Relaxed structures from a DFT study of W on Hf's site next to a vacancy of Hf in HfZrO4 (Pc)

They can include metastable forms and reference structures, such as a clean host or a free molecule. Learned potentials proposed many of the starting structures, and made any amorphous part.

A periodic cell (Hf22O96WZr24, charge -2), relaxed in HSE06:
143
Lattice="-5.2703 -10.0914 5.0721 -5.2277 5.0457 -10.1443 5.2845 -5.0457 -10.1443" pbc="T T T"
Zr -0.125 -1.114 -17.785
O -1.16 0.273 -16.582
O -1.34 -4.855 -16.447
O -0.507 -2.479 -15.977
Hf -2.434 -6.22 -15.227
W 0.223 -3.867 -15.218
O -3.752 -5.208 -13.951
O -1.045 -4.794 -14.036
O -3.957 -0.133 -13.873
O -1.109 0.291 -13.844
O 0.67 -2.912 -13.595
O -4.505 -7.905 -13.419
O -1.887 -7.176 -13.404
O -4.564 -2.897 -13.347
O -1.876 -2.151 -12.988
Zr -2.746 -8.894 -12.67
Zr -5.399 -6.236 -12.661
Zr -0.108 -6.229 -12.667
Zr 2.529 -3.878 -12.692
Zr -0.202 -1.138 -12.685
Zr -2.758 1.086 -12.747
Zr -2.788 -3.799 -12.618
O -3.936 -10.378 -11.399
O -1.353 -9.9 -11.407
O -4.023 -5.241 -11.39
O 1.257 -5.225 -11.433
O -1.372 -4.864 -11.432
O 3.868 -4.86 -11.43
O -1.372 0.207 -11.359
O -3.987 -0.214 -11.347
O 1.925 -2.838 -10.955
O -3.318 -7.929 -10.881
O -0.692 -7.238 -10.893
O -3.31 2.179 -10.865
O -5.925 -7.204 -10.819
O -5.947 -2.185 -10.835
O -3.316 -2.905 -10.748
O -0.623 -2.13 -10.701
Hf 2.836 -6.226 -10.156
Hf -2.416 -11.256 -10.136
Hf -5.096 -8.979 -10.147
Hf 0.215 -8.918 -10.146
Hf -2.433 -6.228 -10.148
Hf -5.077 -3.876 -10.129
Hf 0.229 -3.857 -10.115
Hf -2.404 -1.19 -10.13
Hf -5.026 1.182 -10.117
O -3.807 -10.283 -8.885
O -1.187 -9.923 -8.892
O -3.81 -5.238 -8.872
O 1.482 -5.226 -8.911
O -6.439 -4.856 -8.853
O -1.175 -4.865 -8.886
O 4.083 -4.884 -8.945
O -6.399 0.152 -8.885
O -3.781 -0.2 -8.807
O -1.18 0.196 -8.844
O 0.715 -7.881 -8.399
O -1.913 -7.235 -8.359
O 3.395 -7.225 -8.358
O 0.753 -2.85 -8.35
O -1.93 -12.272 -8.332
O -4.512 -7.896 -8.323
O -7.175 -7.206 -8.297
O -4.572 -2.887 -8.303
O -7.185 -2.163 -8.315
O -1.922 -2.171 -8.283
O -4.49 2.195 -8.332
Zr -0.138 -11.262 -7.603
Zr -2.781 -8.908 -7.603
Zr -5.406 -6.258 -7.599
Zr -0.132 -6.215 -7.578
Zr -8.02 -3.866 -7.598
Zr -2.782 -3.874 -7.612
Zr -5.422 -1.193 -7.611
Zr -0.131 -1.21 -7.603
Zr -2.752 1.196 -7.598
Zr 2.44 -8.828 -7.53
Zr 2.514 -3.937 -7.509
O 1.087 -5.072 -6.455
O 1.238 -10.38 -6.328
O -4.022 -10.269 -6.331
O -1.389 -9.908 -6.332
O -9.283 -5.227 -6.327
O -4.055 -5.214 -6.328
O -6.672 -4.864 -6.319
O -1.475 -4.875 -6.334
O -4.149 -0.075 -6.267
O -1.431 0.157 -6.321
O 1.834 -7.996 -5.89
O -0.719 -12.293 -5.8
O -3.351 -7.902 -5.795
O -0.736 -7.221 -5.781
O -8.578 -2.876 -5.775
O 1.949 -2.853 -5.763
O -3.37 -2.814 -5.807
O -5.983 -2.194 -5.8
O -0.696 -2.199 -5.78
O -5.951 -7.215 -5.746
O -3.315 2.077 -5.665
Hf 0.184 -13.949 -5.076
Hf -2.442 -11.27 -5.057
Hf -5.072 -8.932 -5.065
Hf 0.245 -8.878 -5.062
Hf -7.711 -6.242 -5.075
Hf -2.467 -6.224 -5.071
Hf -5.094 -3.873 -5.081
Hf 0.208 -3.92 -5.051
Hf -2.396 -1.215 -5.046
O -3.816 -10.258 -3.802
O -1.198 -9.934 -3.79
O -9.09 -5.217 -3.799
O -3.865 -5.23 -3.808
O -6.469 -4.846 -3.799
O -1.277 -4.831 -3.817
O -3.808 -0.168 -3.835
O -1.171 0.175 -3.806
O -1.918 -12.302 -3.261
O -1.935 -7.208 -3.257
O -4.55 -2.861 -3.277
O 0.736 -2.805 -3.283
O -4.553 -7.913 -3.247
O -7.185 -7.208 -3.241
O -1.927 -2.165 -3.249
Zr -0.134 -6.184 -2.562
Zr -2.77 -8.902 -2.525
Zr -5.409 -6.22 -2.542
Zr -2.786 -3.881 -2.544
Zr -0.125 -1.191 -2.528
O -4.053 -10.27 -1.257
O -4.021 -5.238 -1.268
O -1.393 -4.845 -1.268
O -1.425 -9.906 -1.244
O -3.349 -7.893 -0.702
O -5.999 -7.252 -0.737
O -3.348 -2.856 -0.749
O -0.701 -2.192 -0.723
Hf -2.448 -11.285 0.034
Hf -5.075 -8.915 0.002
Hf -2.438 -6.199 0.009
O -3.826 -10.245 1.269
O -3.845 -5.21 1.265
O -4.577 -7.914 1.818

A periodic cell (Hf22O96WZr24, charge -3, net moment 1 μB), relaxed in HSE06:
143
Lattice="-5.2703 -10.0914 5.0721 -5.2277 5.0457 -10.1443 5.2845 -5.0457 -10.1443" pbc="T T T"
Zr -0.141 -1.164 -17.751
O -1.165 0.281 -16.579
O -1.367 -4.908 -16.461
O -0.56 -2.523 -16.17
Hf -2.43 -6.215 -15.216
W 0.241 -3.848 -15.215
O -1.12 -4.795 -13.984
O -3.785 -5.229 -13.948
O -3.96 -0.133 -13.888
O -1.104 0.284 -13.85
O 0.667 -2.911 -13.554
O -4.513 -7.912 -13.41
O -1.893 -7.194 -13.397
O -4.557 -2.905 -13.345
O -1.895 -2.133 -12.957
Zr -2.755 1.079 -12.76
Zr -2.752 -8.907 -12.668
Zr -5.394 -6.233 -12.665
Zr -0.127 -6.21 -12.687
Zr 2.512 -3.876 -12.7
Zr -0.199 -1.147 -12.683
Zr -2.767 -3.819 -12.639
O -3.937 -10.362 -11.4
O -1.352 -9.899 -11.404
O -4.015 -5.241 -11.393
O 1.252 -5.223 -11.435
O -1.369 -4.861 -11.407
O 3.868 -4.853 -11.439
O -3.982 -0.219 -11.368
O -1.37 0.211 -11.362
O -3.318 -7.926 -10.874
O -0.69 -7.234 -10.882
O 1.932 -2.846 -10.942
O -3.304 2.176 -10.895
O -5.92 -7.2 -10.816
O -5.94 -2.185 -10.84
O -3.305 -2.916 -10.738
O -0.61 -2.126 -10.692
Hf -5.094 -8.979 -10.152
Hf 2.837 -6.219 -10.171
Hf -2.417 -11.256 -10.139
Hf 0.225 -8.909 -10.136
Hf -2.43 -6.231 -10.144
Hf -5.068 -3.873 -10.129
Hf 0.228 -3.863 -10.113
Hf -2.402 -1.197 -10.143
Hf -5.022 1.179 -10.14
O -3.801 -10.279 -8.886
O -1.178 -9.919 -8.886
O -3.81 -5.242 -8.869
O 1.478 -5.227 -8.915
O -6.436 -4.858 -8.853
O -1.175 -4.863 -8.874
O 4.077 -4.893 -8.941
O -6.378 0.149 -8.892
O -3.777 -0.204 -8.837
O -1.179 0.192 -8.849
O 0.715 -7.882 -8.384
O -1.916 -7.235 -8.351
O 3.379 -7.234 -8.414
O -4.465 2.206 -8.398
O -1.931 -12.268 -8.327
O -4.514 -7.898 -8.317
O -7.173 -7.211 -8.305
O -4.571 -2.89 -8.296
O 0.753 -2.852 -8.346
O -7.18 -2.172 -8.321
O -1.924 -2.168 -8.281
Zr -0.131 -11.259 -7.599
Zr -2.781 -8.911 -7.604
Zr -5.409 -6.259 -7.598
Zr -0.131 -6.219 -7.577
Zr -8.02 -3.861 -7.591
Zr -2.784 -3.872 -7.61
Zr -5.411 -1.182 -7.597
Zr -0.13 -1.209 -7.607
Zr -2.762 1.182 -7.605
Zr 2.478 -8.811 -7.495
Zr 2.519 -3.941 -7.515
O 1.086 -5.068 -6.458
O 1.226 -10.37 -6.319
O -4.022 -10.273 -6.333
O -1.394 -9.909 -6.329
O -9.291 -5.232 -6.329
O -4.057 -5.22 -6.325
O -6.68 -4.875 -6.316
O -1.476 -4.875 -6.331
O -4.092 -0.098 -6.304
O -1.407 0.173 -6.329
O 1.827 -7.989 -5.87
O -0.715 -12.291 -5.791
O -3.35 -7.905 -5.792
O -0.739 -7.221 -5.779
O -8.582 -2.877 -5.776
O 1.951 -2.851 -5.765
O -3.361 -2.83 -5.797
O -5.981 -2.21 -5.792
O -0.701 -2.191 -5.786
O -5.949 -7.218 -5.744
O -3.311 2.109 -5.695
Hf 0.183 -13.96 -5.067
Hf -2.441 -11.276 -5.058
Hf -5.074 -8.935 -5.067
Hf 0.237 -8.884 -5.062
Hf -7.72 -6.252 -5.068
Hf -2.468 -6.222 -5.071
Hf -5.095 -3.876 -5.073
Hf 0.201 -3.913 -5.058
Hf -2.417 -1.193 -5.068
O -3.818 -10.261 -3.803
O -1.209 -9.93 -3.788
O -9.082 -5.215 -3.801
O -3.86 -5.234 -3.801
O -6.465 -4.854 -3.796
O -1.276 -4.832 -3.82
O -3.826 -0.193 -3.826
O -1.184 0.183 -3.818
O -1.919 -12.299 -3.257
O -1.931 -7.211 -3.26
O -4.559 -2.867 -3.27
O 0.735 -2.803 -3.294
O -1.932 -2.161 -3.266
O -4.55 -7.916 -3.245
O -7.175 -7.21 -3.236
Zr -0.131 -6.191 -2.571
Zr -2.769 -8.904 -2.527
Zr -5.407 -6.221 -2.535
Zr -2.788 -3.87 -2.546
Zr -0.134 -1.189 -2.542
O -4.043 -10.271 -1.26
O -4.019 -5.236 -1.261
O -1.393 -4.849 -1.275
O -1.418 -9.904 -1.244
O -3.349 -2.854 -0.756
O -0.707 -2.198 -0.757
O -3.342 -7.891 -0.704
O -5.983 -7.24 -0.724
Hf -2.445 -11.284 0.032
Hf -5.071 -8.914 -0.002
Hf -2.432 -6.194 0.017
O -3.826 -10.241 1.267
O -3.824 -5.2 1.277
O -4.578 -7.911 1.816

A periodic cell (Hf22O96WZr24, charge -3, net moment 1 μB), relaxed in HSE06:
143
Lattice="-5.2703 -10.0914 5.0721 -5.2277 5.0457 -10.1443 5.2845 -5.0457 -10.1443" pbc="T T T"
Zr -0.138 -1.14 -17.768
O -1.512 -5.024 -16.598
O -1.163 0.27 -16.572
O -0.559 -2.541 -16.046
Hf -2.445 -6.212 -15.231
W 0.34 -3.755 -15.145
O -1.086 -4.813 -14.056
O -3.777 -5.222 -13.944
O -3.957 -0.129 -13.885
O -1.107 0.293 -13.842
O -4.508 -7.909 -13.414
O -1.888 -7.192 -13.393
O 0.721 -2.877 -13.443
O -4.551 -2.897 -13.349
O -1.877 -2.138 -12.972
Zr -2.756 1.083 -12.753
Zr -2.748 -8.894 -12.669
Zr -5.389 -6.23 -12.658
Zr -0.125 -6.19 -12.703
Zr 2.549 -3.859 -12.653
Zr -0.199 -1.128 -12.66
Zr -2.763 -3.812 -12.649
O -3.939 -10.385 -11.387
O -1.348 -9.887 -11.405
O -4.011 -5.239 -11.389
O 1.261 -5.23 -11.423
O -1.362 -4.852 -11.429
O 3.881 -4.866 -11.414
O -3.982 -0.218 -11.363
O -1.375 0.214 -11.35
O -3.317 -7.93 -10.874
O -0.69 -7.226 -10.894
O 1.947 -2.853 -10.895
O -5.939 -2.189 -10.863
O -3.301 2.177 -10.876
O -5.917 -7.205 -10.813
O -3.301 -2.913 -10.745
O -0.612 -2.121 -10.679
Hf -2.427 -6.224 -10.152
Hf 2.836 -6.23 -10.153
Hf -2.394 -11.226 -10.125
Hf -5.093 -8.98 -10.143
Hf 0.22 -8.9 -10.148
Hf -5.066 -3.865 -10.124
Hf 0.233 -3.86 -10.112
Hf -2.406 -1.196 -10.132
Hf -5.021 1.177 -10.135
O -3.798 -10.269 -8.876
O -1.178 -9.904 -8.884
O -3.806 -5.24 -8.87
O 1.482 -5.224 -8.904
O -6.428 -4.868 -8.854
O -1.175 -4.861 -8.887
O 4.083 -4.891 -8.932
O -6.378 0.143 -8.932
O -3.778 -0.199 -8.827
O -1.18 0.196 -8.837
O 0.7 -7.873 -8.404
O -1.922 -7.227 -8.356
O 3.387 -7.232 -8.371
O -7.17 -2.2 -8.366
O -4.482 2.199 -8.353
O -1.915 -12.257 -8.321
O -4.518 -7.897 -8.314
O -7.175 -7.209 -8.297
O -4.571 -2.886 -8.298
O 0.75 -2.854 -8.333
O -1.924 -2.163 -8.273
Zr -0.137 -11.261 -7.6
Zr -2.78 -8.898 -7.594
Zr -5.407 -6.256 -7.596
Zr -0.133 -6.212 -7.58
Zr -8.011 -3.861 -7.596
Zr -2.791 -3.866 -7.611
Zr -5.432 -1.168 -7.587
Zr -0.129 -1.208 -7.596
Zr -2.764 1.172 -7.6
Zr 2.439 -8.838 -7.516
Zr 2.518 -3.938 -7.505
O 1.085 -5.069 -6.452
O 1.159 -10.366 -6.301
O -4.025 -10.268 -6.316
O -1.415 -9.909 -6.324
O -9.284 -5.238 -6.322
O -4.056 -5.216 -6.325
O -6.677 -4.877 -6.315
O -1.474 -4.869 -6.339
O -4.117 -0.098 -6.273
O -1.411 0.176 -6.316
O 1.821 -7.996 -5.882
O -0.728 -12.305 -5.794
O -3.357 -7.897 -5.789
O -0.748 -7.219 -5.791
O -8.589 -2.878 -5.787
O 1.953 -2.852 -5.756
O -3.355 -2.83 -5.79
O -5.986 -2.224 -5.794
O -0.699 -2.184 -5.775
O -5.95 -7.216 -5.737
O -3.252 2.11 -5.658
Hf 0.188 -13.958 -5.071
Hf -5.075 -8.929 -5.055
Hf 0.228 -8.875 -5.061
Hf -7.714 -6.249 -5.065
Hf -2.47 -6.214 -5.075
Hf -5.095 -3.871 -5.072
Hf 0.202 -3.91 -5.056
Hf -2.418 -1.191 -5.057
Hf -2.439 -11.268 -5.043
O -3.816 -10.257 -3.791
O -1.204 -9.932 -3.783
O -9.088 -5.219 -3.792
O -3.861 -5.23 -3.801
O -6.466 -4.851 -3.793
O -1.277 -4.829 -3.829
O -3.782 -0.138 -3.805
O -1.165 0.184 -3.801
O -1.929 -7.212 -3.271
O -4.548 -2.845 -3.277
O 0.735 -2.805 -3.284
O -1.928 -2.156 -3.255
O -1.915 -12.297 -3.241
O -4.55 -7.912 -3.24
O -7.18 -7.214 -3.226
Zr -0.131 -6.187 -2.575
Zr -2.765 -8.899 -2.519
Zr -5.406 -6.221 -2.533
Zr -2.786 -3.868 -2.549
Zr -0.126 -1.189 -2.532
O -4.043 -10.271 -1.252
O -4.017 -5.23 -1.268
O -1.388 -4.846 -1.293
O -1.415 -9.905 -1.241
O -3.342 -7.892 -0.712
O -5.966 -7.224 -0.713
O -3.339 -2.861 -0.745
O -0.703 -2.197 -0.734
Hf -2.441 -11.282 0.036
Hf -5.069 -8.91 0.006
Hf -2.426 -6.194 0.004
O -3.817 -10.242 1.271
O -3.836 -5.214 1.271
O -4.572 -7.915 1.822

A periodic cell (Hf22O96WZr24, charge -2), relaxed in DD-r2SCAN (20.5% exact exchange):
143
Lattice="-5.2573 -10.0683 5.0593 -5.2122 5.0342 -10.1186 5.2723 -5.0342 -10.1186" pbc="T T T"
Zr -0.121 -1.112 -17.74
O -1.147 0.278 -16.539
O -1.314 -4.835 -16.398
O -0.5 -2.46 -15.926
Hf -2.423 -6.205 -15.188
W 0.22 -3.86 -15.187
O -1.055 -4.768 -13.996
O -3.75 -5.207 -13.919
O -3.944 -0.142 -13.85
O -1.103 0.29 -13.819
O 0.661 -2.913 -13.548
O -4.497 -7.898 -13.377
O -1.886 -7.147 -13.36
O -4.556 -2.904 -13.302
O -1.89 -2.119 -12.922
Zr 2.523 -3.867 -12.666
Zr -0.19 -1.134 -12.655
Zr -2.745 1.078 -12.721
Zr -2.735 -8.876 -12.64
Zr -5.377 -6.218 -12.634
Zr -0.103 -6.212 -12.638
Zr -2.771 -3.792 -12.591
O -3.914 -10.356 -11.374
O -1.337 -9.873 -11.38
O -3.997 -5.232 -11.365
O 1.268 -5.216 -11.407
O -1.353 -4.845 -11.4
O 3.87 -4.842 -11.404
O -3.965 -0.216 -11.325
O -1.354 0.215 -11.333
O -0.681 -7.215 -10.853
O 1.928 -2.835 -10.917
O -3.3 -7.913 -10.842
O -5.9 -7.182 -10.78
O -5.923 -2.175 -10.793
O -3.295 2.17 -10.825
O -3.297 -2.907 -10.704
O -0.608 -2.118 -10.66
Hf -2.406 -11.228 -10.112
Hf -5.076 -8.957 -10.122
Hf 0.218 -8.898 -10.121
Hf -2.423 -6.21 -10.124
Hf 2.833 -6.207 -10.136
Hf -5.059 -3.87 -10.106
Hf 0.232 -3.851 -10.092
Hf -2.393 -1.186 -10.114
Hf -5.01 1.177 -10.095
O -3.797 -10.264 -8.868
O -1.186 -9.892 -8.874
O -3.805 -5.234 -8.855
O 1.471 -5.224 -8.893
O 4.066 -4.863 -8.924
O -1.176 -4.844 -8.866
O -6.388 0.163 -8.86
O -6.428 -4.837 -8.837
O -3.774 -0.207 -8.795
O -1.182 0.204 -8.828
O 0.71 -7.877 -8.364
O -1.928 -12.231 -8.301
O -4.502 -7.888 -8.291
O -7.16 -7.182 -8.269
O -1.91 -7.206 -8.329
O 3.382 -7.198 -8.334
O -4.566 -2.893 -8.273
O 0.749 -2.856 -8.321
O -1.922 -2.154 -8.256
O -7.171 -2.146 -8.282
O -4.484 2.179 -8.302
Zr -0.132 -11.235 -7.586
Zr -2.766 -8.887 -7.585
Zr -5.388 -6.241 -7.583
Zr -0.125 -6.199 -7.561
Zr -7.996 -3.859 -7.582
Zr -2.769 -3.865 -7.597
Zr -5.4 -1.19 -7.594
Zr -0.126 -1.206 -7.59
Zr -2.741 1.19 -7.584
Zr 2.443 -8.809 -7.511
Zr 2.511 -3.93 -7.492
O 1.095 -5.065 -6.437
O 1.252 -10.358 -6.317
O -3.999 -10.248 -6.319
O -1.37 -9.88 -6.317
O -9.248 -5.219 -6.314
O -4.032 -5.205 -6.314
O -1.459 -4.858 -6.318
O -6.643 -4.848 -6.305
O -4.124 -0.077 -6.256
O -1.415 0.163 -6.308
O 1.845 -7.984 -5.859
O -0.708 -12.258 -5.774
O -3.334 -7.887 -5.768
O -0.726 -7.201 -5.754
O -3.356 -2.81 -5.784
O -5.96 -2.182 -5.772
O -0.689 -2.188 -5.756
O -5.927 -7.191 -5.718
O -8.548 -2.874 -5.748
O 1.949 -2.849 -5.737
O -3.307 2.069 -5.635
Hf 0.185 -13.92 -5.066
Hf -5.056 -8.912 -5.055
Hf 0.247 -8.859 -5.052
Hf -7.689 -6.225 -5.065
Hf -2.457 -6.205 -5.059
Hf -5.077 -3.866 -5.071
Hf -2.432 -11.241 -5.047
Hf 0.209 -3.913 -5.042
Hf -2.39 -1.206 -5.039
O -3.811 -10.242 -3.798
O -1.201 -9.902 -3.787
O -9.071 -5.212 -3.796
O -3.858 -5.222 -3.803
O -6.456 -4.827 -3.794
O -1.276 -4.812 -3.81
O -3.811 -0.173 -3.833
O -1.177 0.184 -3.804
O -4.544 -2.865 -3.26
O 0.726 -2.813 -3.263
O -1.917 -12.262 -3.245
O -4.547 -7.905 -3.229
O -7.173 -7.179 -3.224
O -1.935 -7.179 -3.238
O -1.93 -2.146 -3.235
Zr -0.129 -6.172 -2.558
Zr -2.759 -8.883 -2.522
Zr -5.391 -6.204 -2.537
Zr -2.774 -3.871 -2.538
Zr -0.123 -1.187 -2.526
O -4.031 -10.249 -1.257
O -4.001 -5.229 -1.266
O -1.379 -4.829 -1.263
O -1.409 -9.879 -1.244
O -3.334 -7.878 -0.688
O -5.979 -7.232 -0.725
O -3.335 -2.852 -0.736
O -0.695 -2.182 -0.713
Hf -2.44 -11.257 0.03
Hf -5.06 -8.898 -0.002
Hf -2.43 -6.182 0.009
O -3.823 -10.231 1.26
O -3.839 -5.205 1.257
O -4.571 -7.907 1.821

A periodic cell (Hf22O96WZr24, charge -3, net moment 1 μB), relaxed in DD-r2SCAN (20.5% exact exchange):
143
Lattice="-5.2573 -10.0683 5.0593 -5.2122 5.0342 -10.1186 5.2723 -5.0342 -10.1186" pbc="T T T"
Zr -0.137 -1.159 -17.71
O -1.153 0.286 -16.538
O -1.349 -4.895 -16.415
O -0.562 -2.516 -16.129
Hf -2.421 -6.199 -15.177
W 0.238 -3.842 -15.179
O -3.782 -5.225 -13.916
O -1.125 -4.773 -13.948
O -3.948 -0.142 -13.864
O -1.1 0.282 -13.825
O 0.657 -2.909 -13.51
O -4.504 -7.903 -13.369
O -1.892 -7.165 -13.352
O -4.552 -2.911 -13.299
O -1.908 -2.101 -12.887
Zr -0.122 -6.195 -12.655
Zr 2.509 -3.865 -12.672
Zr -0.188 -1.14 -12.652
Zr -2.744 1.072 -12.735
Zr -2.741 -8.888 -12.638
Zr -5.374 -6.215 -12.636
Zr -2.755 -3.809 -12.608
O -3.917 -10.34 -11.374
O -1.337 -9.871 -11.376
O -3.99 -5.23 -11.367
O 1.26 -5.212 -11.409
O -1.353 -4.841 -11.377
O 3.87 -4.835 -11.413
O -3.961 -0.22 -11.344
O -1.352 0.221 -11.337
O 1.934 -2.842 -10.905
O -3.289 2.168 -10.858
O -3.301 -7.909 -10.836
O -5.897 -7.178 -10.778
O -0.68 -7.21 -10.841
O -5.917 -2.175 -10.799
O -3.289 -2.917 -10.691
O -0.596 -2.112 -10.649
Hf 2.832 -6.2 -10.151
Hf -2.408 -11.228 -10.115
Hf -5.076 -8.957 -10.127
Hf 0.228 -8.889 -10.11
Hf -2.421 -6.212 -10.12
Hf -5.053 -3.866 -10.104
Hf 0.23 -3.856 -10.09
Hf -2.392 -1.191 -10.127
Hf -5.007 1.175 -10.118
O -3.792 -10.259 -8.869
O -1.178 -9.888 -8.867
O -3.806 -5.238 -8.851
O 1.466 -5.224 -8.898
O 4.059 -4.87 -8.922
O -1.177 -4.842 -8.856
O -6.368 0.161 -8.867
O -6.426 -4.84 -8.836
O -3.772 -0.21 -8.824
O -1.182 0.201 -8.834
O 3.364 -7.205 -8.392
O -4.458 2.193 -8.372
O -1.93 -12.227 -8.297
O -4.506 -7.89 -8.285
O 0.71 -7.877 -8.349
O -7.158 -7.187 -8.278
O -1.914 -7.205 -8.322
O -4.567 -2.896 -8.264
O 0.748 -2.857 -8.316
O -7.166 -2.156 -8.291
O -1.925 -2.15 -8.253
Zr -0.124 -11.23 -7.583
Zr -2.766 -8.89 -7.586
Zr -5.392 -6.241 -7.581
Zr -0.125 -6.202 -7.561
Zr -7.996 -3.854 -7.575
Zr -2.773 -3.862 -7.595
Zr -5.393 -1.178 -7.58
Zr -0.127 -1.204 -7.593
Zr -2.752 1.178 -7.591
Zr 2.483 -8.786 -7.472
Zr 2.514 -3.933 -7.499
O 1.093 -5.061 -6.44
O -4 -10.251 -6.32
O 1.235 -10.346 -6.305
O -1.378 -9.881 -6.314
O -9.256 -5.223 -6.316
O -4.035 -5.211 -6.311
O -6.652 -4.859 -6.302
O -1.461 -4.858 -6.316
O -4.07 -0.099 -6.291
O -1.393 0.178 -6.316
O -0.706 -12.256 -5.765
O 1.836 -7.975 -5.835
O -3.334 -7.89 -5.765
O -0.731 -7.2 -5.752
O -8.554 -2.873 -5.751
O -3.348 -2.825 -5.773
O -5.959 -2.199 -5.763
O -0.695 -2.18 -5.762
O -5.927 -7.193 -5.716
O 1.949 -2.846 -5.74
O -3.3 2.102 -5.669
Hf 0.183 -13.929 -5.057
Hf -5.059 -8.913 -5.056
Hf 0.237 -8.865 -5.051
Hf -7.699 -6.235 -5.058
Hf -2.459 -6.204 -5.06
Hf -5.079 -3.869 -5.063
Hf -2.41 -1.185 -5.06
Hf -2.432 -11.246 -5.047
Hf 0.202 -3.906 -5.049
O -3.814 -10.244 -3.799
O -1.212 -9.898 -3.784
O -9.065 -5.209 -3.798
O -3.854 -5.227 -3.796
O -6.454 -4.834 -3.792
O -1.276 -4.812 -3.814
O -3.823 -0.195 -3.822
O -1.188 0.191 -3.815
O -4.553 -2.869 -3.254
O 0.725 -2.811 -3.276
O -1.935 -2.143 -3.251
O -1.919 -12.259 -3.241
O -4.545 -7.907 -3.226
O -7.163 -7.181 -3.219
O -1.933 -7.182 -3.243
Zr -0.129 -6.177 -2.567
Zr -2.759 -8.884 -2.523
Zr -5.39 -6.203 -2.531
Zr -2.778 -3.859 -2.54
Zr -0.131 -1.184 -2.54
O -4.022 -10.25 -1.259
O -3.999 -5.226 -1.258
O -1.38 -4.833 -1.271
O -1.404 -9.876 -1.243
O -3.328 -7.876 -0.691
O -5.963 -7.219 -0.711
O -3.338 -2.847 -0.745
O -0.701 -2.187 -0.747
Hf -2.438 -11.255 0.028
Hf -5.057 -8.895 -0.006
Hf -2.426 -6.176 0.017
O -3.824 -10.226 1.258
O -3.819 -5.194 1.27
O -4.572 -7.904 1.819
